Relaxed surfaces of MnSnO3 (R-3)

Miller indices refer to the conventional cell with roughly a = 5.4 Å, c = 14.5 Å. A slab's termination, or an adsorbate's site, needn't be the most stable one. Unless it was free, the lattice is the bulk crystal's, which may come from another functional.

A (01-12) slab with H added as an adsorbate (HMn4O12Sn4, net moment 1 μB), relaxed in r2SCAN+U with the first 6 atoms held:
21
Lattice="5.3706 0 0 0 5.751 0 0 0 20.6807" pbc="T T F"
O 4.686 4.072 5.97
O 3.694 1.195 6.107
Mn 2.908 4.937 6.336
Sn 5.343 2.283 6.478
O 1.139 0.674 6.965
O 1.714 3.332 7.052
Sn 2.707 1.732 7.902
Mn 5.345 4.941 7.853
O 4.522 2.599 8.396
O 3.383 5.54 8.451
O 0.87 4.384 9.585
O 1.855 1.603 9.728
Mn 5.324 2.858 10.192
Sn 2.463 5.386 10.3
O 4.292 1.297 10.946
O 3.706 4.08 11.208
H 5.066 0.959 11.433
Mn 2.551 2.285 11.674
O 0.743 3.061 11.923
O 1.49 0.193 12.001
Sn 5.336 4.715 12.795

A (01-12) slab with H added as an adsorbate (HMn4O12Sn4, net moment 1 μB), relaxed in r2SCAN+U with the first 6 atoms held:
21
Lattice="5.3706 0 0 0 5.751 0 0 0 20.6807" pbc="T T F"
O 4.686 4.072 5.97
O 3.694 1.195 6.107
Mn 2.908 4.937 6.336
Sn 5.343 2.283 6.478
O 1.139 0.674 6.965
O 1.714 3.332 7.052
Sn 2.725 1.745 7.866
Mn 0.054 4.854 7.969
O 4.532 2.589 8.363
O 3.431 5.53 8.379
O 1.926 1.617 9.75
O 0.8 4.708 9.967
Sn 2.66 5.43 10.233
Mn 5.33 2.34 10.281
O 3.645 3.847 11.029
O 4.203 0.79 11.135
Mn 2.552 2.284 11.753
Sn 5.28 4.854 11.965
O 0.721 3.005 12.139
O 1.823 0.197 12.232
H 2.364 5.505 12.9

A (01-12) slab with H added as an adsorbate (HMn4O12Sn4), relaxed in r2SCAN+U with the first 6 atoms held:
21
Lattice="5.3706 0 0 0 5.751 0 0 0 20.6807" pbc="T T F"
O 4.686 4.072 5.97
O 3.694 1.195 6.107
Mn 2.908 4.937 6.336
Sn 5.343 2.283 6.478
O 1.139 0.674 6.965
O 1.714 3.332 7.052
Sn 2.727 1.748 7.86
Mn 0.059 4.856 7.966
O 4.526 2.596 8.377
O 3.42 5.5 8.383
O 1.939 1.638 9.729
O 0.801 4.625 9.934
Sn 2.636 5.468 10.233
Mn 0.036 2.362 10.273
O 4.269 0.75 11.059
O 3.43 3.866 11.454
Mn 2.452 2.065 11.93
Sn 0.095 4.974 12.048
O 0.718 3.026 12.145
O 1.914 0.139 12.168
H 3.005 4.341 12.208

A (01-12) slab with H added as an adsorbate (HMn4O12Sn4, net moment 1 μB), relaxed in r2SCAN+U with the first 6 atoms held:
21
Lattice="5.3706 0 0 0 5.751 0 0 0 20.6807" pbc="T T F"
O 4.686 4.072 5.97
O 3.694 1.195 6.107
Mn 2.908 4.937 6.336
Sn 5.343 2.283 6.478
O 1.139 0.674 6.965
O 1.714 3.332 7.052
Sn 2.723 1.738 7.874
Mn 0.056 4.888 7.963
O 4.511 2.609 8.334
O 3.439 5.54 8.456
O 1.884 1.626 9.71
O 0.765 4.657 9.964
Mn 0.05 2.704 10.195
Sn 2.609 5.373 10.289
O 4.163 1.176 11.075
O 3.553 3.782 11.125
Mn 2.571 2.225 11.64
H 4.517 0.934 11.946
O 1.975 0.375 12.097
O 1.03 2.997 12.246
Sn 0.341 4.855 12.543

A (01-12) slab with H added as an adsorbate (HMn4O12Sn4), relaxed in r2SCAN+U with the first 6 atoms held:
21
Lattice="5.3706 0 0 0 5.751 0 0 0 20.6807" pbc="T T F"
O 4.686 4.072 5.97
O 3.694 1.195 6.107
Mn 2.908 4.937 6.336
Sn 5.343 2.283 6.478
O 1.139 0.674 6.965
O 1.714 3.332 7.052
Sn 2.726 1.739 7.869
Mn 0.057 4.862 7.972
O 4.521 2.624 8.337
O 3.435 5.535 8.426
O 1.934 1.665 9.732
O 0.853 4.595 10.013
Mn 0.033 2.51 10.2
Sn 2.698 5.443 10.317
O 4.298 0.925 11.076
O 3.769 3.895 11.145
Mn 2.701 2.221 11.717
Sn 0.04 5.125 11.984
O 1.872 0.319 12.116
O 0.921 3.11 12.346
H 0.497 2.615 13.057
